Relaxed structures from a DFT study of the aqueous cleavage of the Sn-O bond of Sn(CH3)(OH)2-OSn(OH)2CH3 (a cluster model of a tin-oxo resist) by H2PO4⁻; 3 further explicit waters

They can include metastable forms and fragments. Learned potentials proposed many of the starting structures.

The reactants' complex (2 C, 18 H, 12 O, 1 P and 2 Sn atoms, charge -1, singlet), relaxed in B3LYP-D4 in a continuum of water:
35
pbc="F F F"
C 0.89 3.013 2.337
Sn -0.4 1.922 1.049
O -2.209 2.19 1.979
O -1.213 2.584 -0.697
O -0.57 -0.087 1.145
Sn 0.719 -1.595 1.047
C 0.698 -2.968 2.666
O 0.379 -2.398 -0.758
O 2.475 -0.599 0.834
O -4.016 -1.245 -2.114
P -2.825 -0.554 -1.533
O -2.828 -0.805 0.049
O -3.049 1.021 -1.714
O -1.459 -0.925 -2.08
O 2.36 -1.732 -2.495
O 1.455 1.574 -0.338
O 0.731 0.544 -2.676
H 0.329 3.294 3.237
H 1.739 2.364 2.59
H 1.24 3.905 1.801
H -2.916 1.695 1.538
H -0.552 2.743 -1.389
H 1.436 -3.752 2.449
H 0.964 -2.418 3.577
H -0.313 -3.39 2.741
H -0.338 -1.886 -1.226
H 3.125 -1.11 0.324
H -1.966 -0.532 0.502
H -2.321 1.606 -1.329
H 1.677 -2.074 -1.861
H 2.326 -2.333 -3.254
H 1.186 1.21 -1.236
H 2.005 0.848 0.064
H -0.127 0.088 -2.474
H 1.37 -0.201 -2.752

The products' complex (2 C, 18 H, 12 O, 1 P and 2 Sn atoms, charge -1, singlet), relaxed in B3LYP-D4 in a continuum of water:
35
pbc="F F F"
C 0.036 -4.658 -2.523
Sn 0.161 -2.791 -1.522
O 0.472 -2.891 0.464
O -1.495 -1.675 -1.711
O 1.698 -1.719 -2.225
Sn 0.244 1.594 -0.8
C -0.537 1.945 -2.733
O 0.325 3.205 0.378
O 1.992 0.641 -0.75
O -1.006 0.34 0.198
P -1.16 -0.062 1.727
O -2.413 0.791 2.238
O 0.081 0.341 2.497
O -1.536 -1.515 1.811
O -2.056 3.373 1.717
O 1.629 2.5 2.658
O 2.221 -0.974 1.424
H -0.099 -4.466 -3.596
H 0.971 -5.206 -2.344
H -0.821 -5.21 -2.117
H -0.282 -2.474 0.955
H -1.474 -0.961 -1.037
H 0.264 2.366 -3.355
H -1.374 2.65 -2.638
H -0.877 0.979 -3.128
H 0.88 3.039 1.184
H 2.124 0.114 0.085
H -2.301 1.779 2.091
H 1.521 -0.495 1.931
H -1.9 3.906 2.511
H -1.196 3.386 1.221
H 1.81 -0.865 -1.741
H 1.028 1.706 2.673
H 1.355 3.044 3.41
H 1.718 -1.737 1.047

An intermediate (2 C, 18 H, 12 O, 1 P and 2 Sn atoms, charge -1, singlet), relaxed in B3LYP-D4 in a continuum of water:
35
pbc="F F F"
C -0.594 3.21 2.095
Sn 0.111 1.699 0.774
O -1.829 2.116 -0.506
O 1.045 1.988 -0.981
O -0.537 -0.191 0.892
Sn 0.224 -1.844 0.051
C 0.178 -3.729 1.026
O 1.291 -1.492 -1.612
O 2.128 -1.29 1.278
O -4.006 -2.016 -1.574
P -2.818 -1.21 -1.143
O -3.053 -0.784 0.401
O -2.58 0.08 -1.934
O -1.51 -2.072 -1.132
O 3.264 0.47 -1.307
O 1.976 1.252 1.626
O -0.106 0.454 -2.997
H -0.567 4.169 1.56
H -1.625 2.962 2.382
H 0.063 3.236 2.973
H -2.588 2.349 0.053
H 0.549 1.567 -1.727
H 1.193 -4.147 1.021
H -0.162 -3.562 2.057
H -0.521 -4.381 0.488
H 2.079 -0.927 -1.433
H 2.959 -1.526 0.837
H -2.188 -0.427 0.76
H -2.139 1.33 -1.068
H 3.733 0.421 -0.46
H 2.504 1.089 -1.135
H 2.163 -0.283 1.453
H 1.998 1.483 2.567
H -1.031 0.302 -2.679
H 0.396 -0.3 -2.605

An intermediate (2 C, 18 H, 12 O, 1 P and 2 Sn atoms, charge -1, singlet), relaxed in B3LYP-D4 in a continuum of water:
35
pbc="F F F"
C -0.3 3.375 2.127
Sn 0.142 1.983 0.583
O -1.331 2.188 -0.84
O 1.575 2.188 -0.816
O -0.499 0.006 0.879
Sn 0.243 -1.803 0.125
C 0.142 -3.666 1.15
O 0.839 -1.385 -1.751
O 2.122 -1.17 0.899
O -4.256 -2.075 -0.642
P -3.019 -1.247 -0.833
O -2.91 -0.014 0.076
O -3.046 -0.745 -2.366
O -1.715 -2.089 -0.683
O 3.297 0.065 -1.24
O 1.941 1.212 1.751
O -0.763 0.509 -2.917
H -0.984 4.13 1.721
H -0.775 2.818 2.946
H 0.641 3.83 2.464
H -2.076 1.592 -0.61
H 1.156 2.332 -1.681
H 1.138 -3.918 1.535
H -0.577 -3.549 1.972
H -0.214 -4.423 0.439
H 1.733 -0.982 -1.743
H 1.792 1.232 2.71
H -1.506 0.008 0.648
H -2.204 -0.265 -2.632
H 2.741 0.872 -1.122
H 3.113 -0.438 -0.414
H 2.09 0.225 1.501
H 2.505 -1.837 1.49
H -0.885 1.197 -2.214
H -0.148 -0.154 -2.512

A reactant or product on its own (1 C, 7 H, 6 O, 1 P and 1 Sn atoms, singlet), relaxed in B3LYP-D4 in a continuum of water:
16
pbc="F F F"
C -0.87 -0.87 -2.645
Sn -0.129 0.04 -0.888
O -0.969 1.645 -0.015
O 1.825 0.298 -0.488
O -0.386 -1.097 0.8
P 0.062 -0.652 2.229
O -0.21 -1.614 3.313
O 1.619 -0.345 2.127
O -0.668 0.732 2.508
H -1.964 -0.878 -2.559
H -0.529 -0.262 -3.493
H -0.451 -1.884 -2.674
H -0.587 2.49 -0.307
H 2.18 1.142 -0.814
H 1.895 -0.013 1.227
H -0.818 1.268 1.679
